Relaxed structures from a DFT study of an adlayer of CN on Co/Si-terminated CoSi2(110)

They can include metastable forms and reference structures, such as a clean host or a free molecule. Learned potentials proposed many of the starting structures, and made any amorphous part.

A slab (C17Co30N17Si60), relaxed in rev-vdW-DF2 with the first 54 atoms held:
124
Lattice="11.3475 0 0 -3.7825 10.6985 0 0 0 25" pbc="T T F"
Co 0 0 6
Si 6.935 0.446 6
Si 9.456 1.337 6
Co 5.043 1.783 6
Si 0.63 2.229 6
Si 3.152 3.12 6
Co -1.261 3.566 6
Si 5.674 4.012 6
Si 8.195 4.904 6
Co 3.783 5.349 6
Si -0.63 5.795 6
Si 1.891 6.687 6
Co -2.522 7.132 6
Si 4.413 7.578 6
Si 6.935 8.47 6
Co 2.522 8.915 6
Si -1.891 9.361 6
Si 0.63 10.253 6
Si 1.261 0.446 7.891
Co 8.195 0.892 7.891
Si 3.783 1.337 7.891
Si 6.304 2.229 7.891
Co 1.891 2.675 7.891
Si 8.826 3.12 7.891
Si 0 4.012 7.891
Co 6.935 4.458 7.891
Si 2.522 4.904 7.891
Si 5.043 5.795 7.891
Co 0.63 6.241 7.891
Si 7.565 6.687 7.891
Si -1.261 7.578 7.891
Co 5.674 8.024 7.891
Si 1.261 8.47 7.891
Si 3.782 9.361 7.891
Co -0.63 9.807 7.891
Si 6.304 10.253 7.891
Co 0 0 9.783
Si 6.935 0.446 9.783
Si 9.456 1.337 9.783
Co 5.043 1.783 9.783
Si 0.63 2.229 9.783
Si 3.152 3.12 9.783
Co -1.261 3.566 9.783
Si 5.674 4.012 9.783
Si 8.195 4.904 9.783
Co 3.783 5.349 9.783
Si -0.63 5.795 9.783
Si 1.891 6.687 9.783
Co -2.522 7.132 9.783
Si 4.413 7.578 9.783
Si 6.935 8.47 9.783
Co 2.522 8.915 9.783
Si -1.891 9.361 9.783
Si 0.63 10.253 9.783
Si 3.731 1.424 11.62
Si 8.857 3.061 11.599
Si 0.028 4 11.605
Si 2.48 4.895 11.597
Si 5.082 5.745 11.562
Si 7.523 6.678 11.558
Si 1.198 0.519 11.744
Co 8.241 0.869 11.665
Si 6.354 2.156 11.655
Co 6.923 4.419 11.655
Co 0.685 6.285 11.737
Si -1.224 7.614 11.655
Si 1.272 8.502 11.674
Co -0.595 9.877 11.718
Si 6.284 10.16 11.661
Co 5.588 7.926 11.817
Si 3.705 9.362 11.827
Co 1.909 2.733 11.947
Si 8.489 4.986 13.086
Co 3.926 4.835 13.324
Si 0.815 10.612 13.345
Si 9.613 1.444 13.437
Co 5.048 2.145 13.44
Si -0.615 5.775 13.422
Si 7.064 8.317 13.392
Si -1.904 9.3 13.45
Co -1.094 3.563 13.644
Si 1.972 6.598 13.591
Co 8.829 7.054 13.604
Si 4.277 7.163 13.556
Co 7.474 10.568 13.566
Co 2.224 8.905 13.787
Si 6.122 4.313 13.859
Si 1.142 2.667 14.17
C 8.43 3.648 14.324
C 3.939 1.029 14.724
N 0.773 1.122 14.82
N 7.336 3.139 14.758
N 6.565 9.13 14.793
N 6.531 5.62 14.943
C 0.857 8.82 14.934
N 8.729 1.124 14.978
Si 6.888 1.344 14.985
C 4.152 4.471 15.038
C 7.418 6.533 15.037
C -1.347 6.625 15.092
N 3.081 10.167 15.133
N 1.632 5.872 15.2
C -1.388 9.506 15.311
C -0.694 3.444 15.441
N 4.395 7.357 15.417
C 6.702 10.229 15.491
C 0.551 0.077 15.595
N 3.445 1.676 15.6
N -0.126 9.017 15.62
C 9.102 0.061 15.657
C 4.221 9.817 15.753
C 4.469 8.449 15.887
C 1.637 5.045 16.046
N -2.2 10.046 16.147
Si 2.44 3.195 16.172
N 3.967 4.148 16.187
N -1.049 6.419 16.216
C 7.503 7.164 16.337
N 6.35 1.608 16.633
N -0.64 3.386 16.617
N 7.489 7.694 17.374
C 5.879 1.806 17.701
C 1.951 2.535 17.8
N 1.657 2.022 18.801

A slab (C17Co30N17Si60), relaxed in rev-vdW-DF2 with the first 54 atoms held:
124
Lattice="11.3475 0 0 -3.7825 10.6985 0 0 0 25" pbc="T T F"
Co 0 0 6
Si 6.935 0.446 6
Si 9.456 1.337 6
Co 5.043 1.783 6
Si 0.63 2.229 6
Si 3.152 3.12 6
Co -1.261 3.566 6
Si 5.674 4.012 6
Si 8.195 4.904 6
Co 3.783 5.349 6
Si -0.63 5.795 6
Si 1.891 6.687 6
Co -2.522 7.132 6
Si 4.413 7.578 6
Si 6.935 8.47 6
Co 2.522 8.915 6
Si -1.891 9.361 6
Si 0.63 10.253 6
Si 1.261 0.446 7.891
Co 8.195 0.892 7.891
Si 3.783 1.337 7.891
Si 6.304 2.229 7.891
Co 1.891 2.675 7.891
Si 8.826 3.12 7.891
Si 0 4.012 7.891
Co 6.935 4.458 7.891
Si 2.522 4.904 7.891
Si 5.043 5.795 7.891
Co 0.63 6.241 7.891
Si 7.565 6.687 7.891
Si -1.261 7.578 7.891
Co 5.674 8.024 7.891
Si 1.261 8.47 7.891
Si 3.782 9.361 7.891
Co -0.63 9.807 7.891
Si 6.304 10.253 7.891
Co 0 0 9.783
Si 6.935 0.446 9.783
Si 9.456 1.337 9.783
Co 5.043 1.783 9.783
Si 0.63 2.229 9.783
Si 3.152 3.12 9.783
Co -1.261 3.566 9.783
Si 5.674 4.012 9.783
Si 8.195 4.904 9.783
Co 3.783 5.349 9.783
Si -0.63 5.795 9.783
Si 1.891 6.687 9.783
Co -2.522 7.132 9.783
Si 4.413 7.578 9.783
Si 6.935 8.47 9.783
Co 2.522 8.915 9.783
Si -1.891 9.361 9.783
Si 0.63 10.253 9.783
Si 3.765 1.333 11.592
Si 6.348 2.207 11.627
Si 8.847 3.133 11.632
Co 6.936 4.483 11.556
Si 2.476 4.896 11.624
Si 7.497 6.731 11.57
Si 1.26 8.422 11.623
Si 6.252 10.185 11.59
Si 1.21 0.516 11.689
Co 1.908 2.686 11.715
Si -0.019 4.001 11.671
Si 5.013 5.7 11.67
Si -1.283 7.566 11.653
Si 3.733 9.38 11.723
Co -0.667 9.792 11.742
Co 5.558 7.957 11.784
Co 0.628 6.245 11.869
Co 8.258 0.909 11.998
Si 8.258 5.089 13.241
Co 5.011 1.823 13.428
Si 5.794 3.922 13.433
Si -2.098 9.438 13.448
Si 0.707 10.171 13.401
Co 11.076 0.215 13.47
Co 3.768 4.809 13.529
Si 4.265 7.194 13.514
Co 8.689 7.251 13.456
Si 6.88 8.518 13.47
Si -0.743 5.889 13.579
Co 2.43 8.736 13.597
Si 6.84 0.419 13.682
Si 0.59 2.45 13.729
Co -1.298 3.721 13.65
Si 1.978 6.449 13.724
Si 9.083 1.612 14.075
C 8.346 3.32 14.395
N 7.31 4.097 14.461
C 3.749 0.715 14.553
N 6.506 9.625 14.731
N 3.363 1.832 14.758
Si 2.527 3.411 14.899
C 1.084 8.666 14.908
N 0.315 1.245 15.039
N 6.227 1.592 15.05
N 3.539 9.925 14.96
C -1.439 6.721 15.1
N 5.026 7.21 15.109
N -1.685 9.718 15.224
C 4.418 4.584 15.262
C -0.715 3.974 15.396
N 1.715 6.03 15.416
N -2.403 7.121 15.671
C 0.335 0.323 15.917
C 9.042 1.317 15.916
N 0.45 8.61 15.9
C 6.94 9.88 15.98
C 3.604 9.456 16.06
C -2.149 10.332 16.143
C 6.072 1.811 16.224
C 5.485 7.505 16.154
N 4.856 4.485 16.355
N -0.53 4.119 16.546
C 1.774 6.023 16.61
C 2.185 3.146 16.694
N 8.953 1.235 17.076
N 6.892 9.169 17.086
C 6.207 8.021 17.228
N 2.021 2.629 17.725
C 6.235 7.302 18.45
N 6.248 6.693 19.442

A slab (C17Co30N17Si60), relaxed in rev-vdW-DF2 with the first 54 atoms held:
124
Lattice="11.3475 0 0 -3.7825 10.6985 0 0 0 25" pbc="T T F"
Co 0 0 6
Si 6.935 0.446 6
Si 9.456 1.337 6
Co 5.043 1.783 6
Si 0.63 2.229 6
Si 3.152 3.12 6
Co -1.261 3.566 6
Si 5.674 4.012 6
Si 8.195 4.904 6
Co 3.783 5.349 6
Si -0.63 5.795 6
Si 1.891 6.687 6
Co -2.522 7.132 6
Si 4.413 7.578 6
Si 6.935 8.47 6
Co 2.522 8.915 6
Si -1.891 9.361 6
Si 0.63 10.253 6
Si 1.261 0.446 7.891
Co 8.195 0.892 7.891
Si 3.783 1.337 7.891
Si 6.304 2.229 7.891
Co 1.891 2.675 7.891
Si 8.826 3.12 7.891
Si 0 4.012 7.891
Co 6.935 4.458 7.891
Si 2.522 4.904 7.891
Si 5.043 5.795 7.891
Co 0.63 6.241 7.891
Si 7.565 6.687 7.891
Si -1.261 7.578 7.891
Co 5.674 8.024 7.891
Si 1.261 8.47 7.891
Si 3.782 9.361 7.891
Co -0.63 9.807 7.891
Si 6.304 10.253 7.891
Co 0 0 9.783
Si 6.935 0.446 9.783
Si 9.456 1.337 9.783
Co 5.043 1.783 9.783
Si 0.63 2.229 9.783
Si 3.152 3.12 9.783
Co -1.261 3.566 9.783
Si 5.674 4.012 9.783
Si 8.195 4.904 9.783
Co 3.783 5.349 9.783
Si -0.63 5.795 9.783
Si 1.891 6.687 9.783
Co -2.522 7.132 9.783
Si 4.413 7.578 9.783
Si 6.935 8.47 9.783
Co 2.522 8.915 9.783
Si -1.891 9.361 9.783
Si 0.63 10.253 9.783
Si 1.298 0.449 11.599
Co 8.207 0.907 11.643
Si 3.845 1.268 11.628
Si 6.314 2.224 11.64
Si 8.804 3.198 11.596
Si 0.004 4.047 11.617
Si 7.499 6.728 11.604
Si 1.271 8.443 11.609
Si 3.776 9.383 11.62
Co 1.908 2.668 11.737
Co 6.907 4.484 11.654
Si 2.542 4.915 11.658
Si -1.347 7.566 11.72
Si 6.34 10.194 11.693
Si 5.017 5.748 11.766
Co 0.585 6.248 11.786
Co -0.645 9.745 11.793
Co 5.63 8.006 11.972
Si 9.698 1.509 13.138
Si 3.294 2.991 13.381
Si 8.209 5.022 13.377
Si 2.046 6.605 13.429
Co 0.126 0.18 13.488
Si 0.573 2.474 13.536
Co 2.565 8.755 13.501
Si 0.805 10.101 13.457
Co 5.194 1.643 13.599
Co -1.247 3.739 13.626
Si 5.823 3.811 13.642
Si -0.831 5.975 13.575
Si -1.978 9.272 13.566
Si 7.152 0.671 13.672
Co 3.879 5.048 13.749
Co 8.498 7.202 13.736
Si 4.381 7.372 13.798
Si 6.8 8.771 13.828
N 3.877 9.873 14.435
N 7.488 3.814 14.529
C 3.751 0.615 14.608
C 8.557 3.071 14.582
N 8.567 1.643 14.66
N 3.358 1.759 14.717
C 7.11 6.548 14.731
N 2.409 5.536 14.807
N 0.926 1.477 14.856
N -0.123 6.532 15.109
C 1.562 8.864 15.1
C 4.864 10.063 15.243
N 6.068 1.406 15.294
C 4.676 4.317 15.309
C -0.692 3.767 15.386
N 6.374 6.114 15.54
N 6.125 9.405 15.494
N -1.438 9.539 15.494
C 10.392 0.113 15.639
C 0.415 0.477 15.577
C 9.117 0.693 15.563
C -2.408 7.192 15.582
N 4.301 7.484 15.56
C -2.36 10.198 15.837
C 0.608 6.101 15.93
C 1.907 5.531 16.026
N 1.241 8.919 16.231
N 4.798 3.799 16.36
C 6.273 1.262 16.462
N -0.392 3.812 16.523
N -2.273 7.131 16.743
C 3.971 7.505 16.701
C 2.359 4.93 17.229
N 2.572 4.459 18.271

A slab (C17Co30N17Si60), relaxed in rev-vdW-DF2 with the first 54 atoms held:
124
Lattice="11.3475 0 0 -3.7825 10.6985 0 0 0 25" pbc="T T F"
Co 0 0 6
Si 6.935 0.446 6
Si 9.456 1.337 6
Co 5.043 1.783 6
Si 0.63 2.229 6
Si 3.152 3.12 6
Co -1.261 3.566 6
Si 5.674 4.012 6
Si 8.195 4.904 6
Co 3.783 5.349 6
Si -0.63 5.795 6
Si 1.891 6.687 6
Co -2.522 7.132 6
Si 4.413 7.578 6
Si 6.935 8.47 6
Co 2.522 8.915 6
Si -1.891 9.361 6
Si 0.63 10.253 6
Si 1.261 0.446 7.891
Co 8.195 0.892 7.891
Si 3.783 1.337 7.891
Si 6.304 2.229 7.891
Co 1.891 2.675 7.891
Si 8.826 3.12 7.891
Si 0 4.012 7.891
Co 6.935 4.458 7.891
Si 2.522 4.904 7.891
Si 5.043 5.795 7.891
Co 0.63 6.241 7.891
Si 7.565 6.687 7.891
Si -1.261 7.578 7.891
Co 5.674 8.024 7.891
Si 1.261 8.47 7.891
Si 3.782 9.361 7.891
Co -0.63 9.807 7.891
Si 6.304 10.253 7.891
Co 0 0 9.783
Si 6.935 0.446 9.783
Si 9.456 1.337 9.783
Co 5.043 1.783 9.783
Si 0.63 2.229 9.783
Si 3.152 3.12 9.783
Co -1.261 3.566 9.783
Si 5.674 4.012 9.783
Si 8.195 4.904 9.783
Co 3.783 5.349 9.783
Si -0.63 5.795 9.783
Si 1.891 6.687 9.783
Co -2.522 7.132 9.783
Si 4.413 7.578 9.783
Si 6.935 8.47 9.783
Co 2.522 8.915 9.783
Si -1.891 9.361 9.783
Si 0.63 10.253 9.783
Si 3.709 1.319 11.537
Si 6.307 2.231 11.623
Si 8.836 3.132 11.623
Co 6.93 4.486 11.561
Si 2.485 4.876 11.614
Si 7.505 6.725 11.571
Si -1.267 7.55 11.643
Si 6.269 10.204 11.622
Si 1.228 0.48 11.673
Co 1.873 2.676 11.719
Si -0.033 4.013 11.671
Si 5.005 5.718 11.669
Si 1.308 8.44 11.681
Si 3.745 9.348 11.732
Co 5.555 7.965 11.796
Co -0.626 9.775 11.759
Co 8.194 0.9 11.921
Co 0.665 6.256 11.851
Si 8.221 5.062 13.277
Co 4.84 1.879 13.365
Si 5.768 3.924 13.405
Co 11.218 0.12 13.467
Si 6.666 0.469 13.478
Co 3.763 4.821 13.53
Si -0.722 5.859 13.528
Co 8.73 7.2 13.453
Si 6.929 8.462 13.462
Si -2.058 9.38 13.463
Si 0.647 10.152 13.491
Si 4.335 7.199 13.575
Si 0.635 2.564 13.717
Co 10.022 3.71 13.681
Si 2.015 6.484 13.691
Co 2.548 8.834 13.78
Si 9.073 1.597 13.957
C 8.317 3.28 14.39
N 7.258 4.014 14.487
C 3.712 0.769 14.597
N 3.377 1.908 14.791
N 6.692 9.478 14.813
N 0.534 1.314 14.941
Si 2.509 3.47 15.008
C 1.002 8.822 14.964
N 6.383 1.208 15.096
C -1.363 6.68 15.071
N 5.189 7.094 15.113
C 4.3 4.518 15.294
N 3.54 9.251 15.297
N -1.746 9.61 15.309
N 1.674 6.052 15.376
C -0.858 3.925 15.469
N 9.079 1.119 15.64
N -2.319 7.069 15.663
C 0.362 0.453 15.856
C 6.714 10.221 15.873
N 0.525 8.656 16.029
C 4.255 9.749 16.078
C -2.214 10.316 16.146
C 6.135 1.513 16.223
C 5.687 7.025 16.188
C 5.365 10.674 16.21
N 4.678 4.322 16.4
N -0.733 4.028 16.631
C 1.64 6.035 16.571
C 2.077 3.135 16.777
N 1.853 2.581 17.776
N 7.791 9.072 18.026
C 7.855 7.94 18.295
C 7.931 6.608 18.615
N 8 5.479 18.889

A slab (C17Co30N17Si60), relaxed in rev-vdW-DF2 with the first 54 atoms held:
124
Lattice="11.3475 0 0 -3.7825 10.6985 0 0 0 25" pbc="T T F"
Co 0 0 6
Si 6.935 0.446 6
Si 9.456 1.337 6
Co 5.043 1.783 6
Si 0.63 2.229 6
Si 3.152 3.12 6
Co -1.261 3.566 6
Si 5.674 4.012 6
Si 8.195 4.904 6
Co 3.783 5.349 6
Si -0.63 5.795 6
Si 1.891 6.687 6
Co -2.522 7.132 6
Si 4.413 7.578 6
Si 6.935 8.47 6
Co 2.522 8.915 6
Si -1.891 9.361 6
Si 0.63 10.253 6
Si 1.261 0.446 7.891
Co 8.195 0.892 7.891
Si 3.783 1.337 7.891
Si 6.304 2.229 7.891
Co 1.891 2.675 7.891
Si 8.826 3.12 7.891
Si 0 4.012 7.891
Co 6.935 4.458 7.891
Si 2.522 4.904 7.891
Si 5.043 5.795 7.891
Co 0.63 6.241 7.891
Si 7.565 6.687 7.891
Si -1.261 7.578 7.891
Co 5.674 8.024 7.891
Si 1.261 8.47 7.891
Si 3.782 9.361 7.891
Co -0.63 9.807 7.891
Si 6.304 10.253 7.891
Co 0 0 9.783
Si 6.935 0.446 9.783
Si 9.456 1.337 9.783
Co 5.043 1.783 9.783
Si 0.63 2.229 9.783
Si 3.152 3.12 9.783
Co -1.261 3.566 9.783
Si 5.674 4.012 9.783
Si 8.195 4.904 9.783
Co 3.783 5.349 9.783
Si -0.63 5.795 9.783
Si 1.891 6.687 9.783
Co -2.522 7.132 9.783
Si 4.413 7.578 9.783
Si 6.935 8.47 9.783
Co 2.522 8.915 9.783
Si -1.891 9.361 9.783
Si 0.63 10.253 9.783
Si 3.72 1.331 11.55
Si 6.316 2.228 11.625
Si 8.836 3.133 11.624
Co 6.928 4.48 11.559
Si 2.478 4.884 11.617
Si 7.502 6.721 11.569
Si -1.27 7.556 11.642
Si 6.269 10.193 11.607
Si 1.233 0.485 11.672
Co 1.873 2.68 11.724
Si -0.035 4.013 11.674
Si 5.008 5.716 11.671
Si 1.308 8.447 11.691
Si 3.748 9.339 11.722
Co 0.655 6.261 11.845
Co 5.554 7.962 11.792
Co -0.631 9.781 11.752
Co 8.213 0.896 11.922
Si 8.214 5.066 13.276
Co 11.192 0.128 13.449
Co 4.883 1.84 13.402
Si 5.754 3.908 13.408
Si 6.69 0.42 13.463
Co 3.764 4.852 13.528
Si -0.728 5.863 13.519
Co 8.725 7.205 13.453
Si 6.924 8.464 13.456
Si -2.075 9.388 13.453
Si 0.616 10.171 13.49
Si 4.34 7.2 13.581
Si 0.651 2.595 13.733
Co 10.014 3.715 13.681
Si 2.012 6.488 13.683
Co 2.575 8.827 13.776
Si 9.053 1.603 13.977
C 8.307 3.288 14.388
N 7.25 4.028 14.482
N 3.637 0.746 14.561
C 3.363 1.92 14.681
N 6.656 9.493 14.792
N 0.492 1.322 14.927
C 0.937 8.929 14.948
N 6.348 1.228 15.038
Si 2.484 3.526 15.023
C -1.356 6.688 15.064
N 5.211 7.108 15.111
C 4.288 4.561 15.297
N 3.52 9.242 15.323
N -1.779 9.613 15.298
N 1.652 6.101 15.376
C -0.869 3.929 15.471
N 9.031 1.118 15.657
N -2.301 7.082 15.669
C 0.332 0.459 15.842
C 6.686 10.222 15.859
C 6.043 1.615 16.128
N 0.586 8.732 16.056
C 4.229 9.739 16.112
C -2.241 10.327 16.131
C 5.717 7.034 16.182
C 5.338 10.67 16.216
N 4.647 4.387 16.413
N -0.739 4.034 16.632
C 1.609 6.096 16.57
C 2.072 3.156 16.788
N 1.861 2.59 17.784
N 7.776 9.086 18.027
C 7.854 7.957 18.298
C 7.947 6.627 18.622
N 8.028 5.498 18.898

A slab (C17Co30N17Si60), relaxed in rev-vdW-DF2 with the first 54 atoms held:
124
Lattice="11.3475 0 0 -3.7825 10.6985 0 0 0 25" pbc="T T F"
Co 0 0 6
Si 6.935 0.446 6
Si 9.456 1.337 6
Co 5.043 1.783 6
Si 0.63 2.229 6
Si 3.152 3.12 6
Co -1.261 3.566 6
Si 5.674 4.012 6
Si 8.195 4.904 6
Co 3.783 5.349 6
Si -0.63 5.795 6
Si 1.891 6.687 6
Co -2.522 7.132 6
Si 4.413 7.578 6
Si 6.935 8.47 6
Co 2.522 8.915 6
Si -1.891 9.361 6
Si 0.63 10.253 6
Si 1.261 0.446 7.891
Co 8.195 0.892 7.891
Si 3.783 1.337 7.891
Si 6.304 2.229 7.891
Co 1.891 2.675 7.891
Si 8.826 3.12 7.891
Si 0 4.012 7.891
Co 6.935 4.458 7.891
Si 2.522 4.904 7.891
Si 5.043 5.795 7.891
Co 0.63 6.241 7.891
Si 7.565 6.687 7.891
Si -1.261 7.578 7.891
Co 5.674 8.024 7.891
Si 1.261 8.47 7.891
Si 3.782 9.361 7.891
Co -0.63 9.807 7.891
Si 6.304 10.253 7.891
Co 0 0 9.783
Si 6.935 0.446 9.783
Si 9.456 1.337 9.783
Co 5.043 1.783 9.783
Si 0.63 2.229 9.783
Si 3.152 3.12 9.783
Co -1.261 3.566 9.783
Si 5.674 4.012 9.783
Si 8.195 4.904 9.783
Co 3.783 5.349 9.783
Si -0.63 5.795 9.783
Si 1.891 6.687 9.783
Co -2.522 7.132 9.783
Si 4.413 7.578 9.783
Si 6.935 8.47 9.783
Co 2.522 8.915 9.783
Si -1.891 9.361 9.783
Si 0.63 10.253 9.783
Si 6.067 10.105 11.295
Si 3.748 1.327 11.621
Si 6.376 2.256 11.555
Si 5.063 5.802 11.58
Si 7.608 6.6 11.621
Si 1.26 0.48 11.668
Si 8.817 3.237 11.674
Si 0 4.094 11.66
Si 2.597 4.951 11.686
Si -1.286 7.537 11.681
Co 5.695 7.982 11.701
Si 1.263 8.527 11.678
Si 3.726 9.343 11.685
Co 8.277 0.907 11.778
Co 6.854 4.437 11.756
Co 0.763 6.323 11.767
Co 1.902 2.716 11.869
Co -0.72 9.784 11.942
Co 10.776 0.127 13.035
Co 5.082 2.088 13.361
Si 6.785 0.594 13.451
Si 9.358 1.729 13.546
Si 0.389 2.132 13.466
Co 4.042 5.323 13.514
Si 0.683 10.355 13.54
Si -0.4 5.968 13.553
Si 4.381 7.644 13.571
Si 6.994 7.94 13.564
Co 2.507 8.998 13.636
Co -1.304 3.871 13.671
Si 7.87 4.688 13.715
Si 2.161 6.731 13.742
Si 2.87 3.447 13.822
Co 8.907 6.722 13.777
Si -1.725 8.951 13.889
N 7.846 9.446 13.999
N 0.29 4.604 14.646
C 4.031 1.075 14.658
N 5.648 8.275 14.724
C 1.363 4.063 14.779
N 3.515 10.232 14.793
N 3.52 2.153 14.919
C 7.079 10.183 14.93
N 0.797 1.617 15.147
C 4.703 4.952 15.121
C 1.296 9.01 15.113
C 5.789 9.543 15.231
N 9.101 1.925 15.272
N 7.685 3.952 15.313
C 9.059 3.372 15.412
N 2.064 6.426 15.503
C 8.602 6.708 15.502
C 4.625 10.372 15.493
C 0.47 0.466 15.588
N -1.581 9.479 15.789
C 8.468 0.989 16.137
N 5.143 4.54 16.163
N 0.884 9.044 16.217
C -2.293 10.338 16.224
C 9.778 3.819 16.584
Si 6.699 4.079 16.723
C 2.192 6.306 16.677
N 8.356 6.76 16.675
C 7.48 1.588 16.859
N 6.907 2.486 17.424
N -0.994 4.194 17.526
C 7.784 6.275 17.846
N 7.121 5.193 17.953
C 7.985 7.156 18.972
N 8.123 7.892 19.86
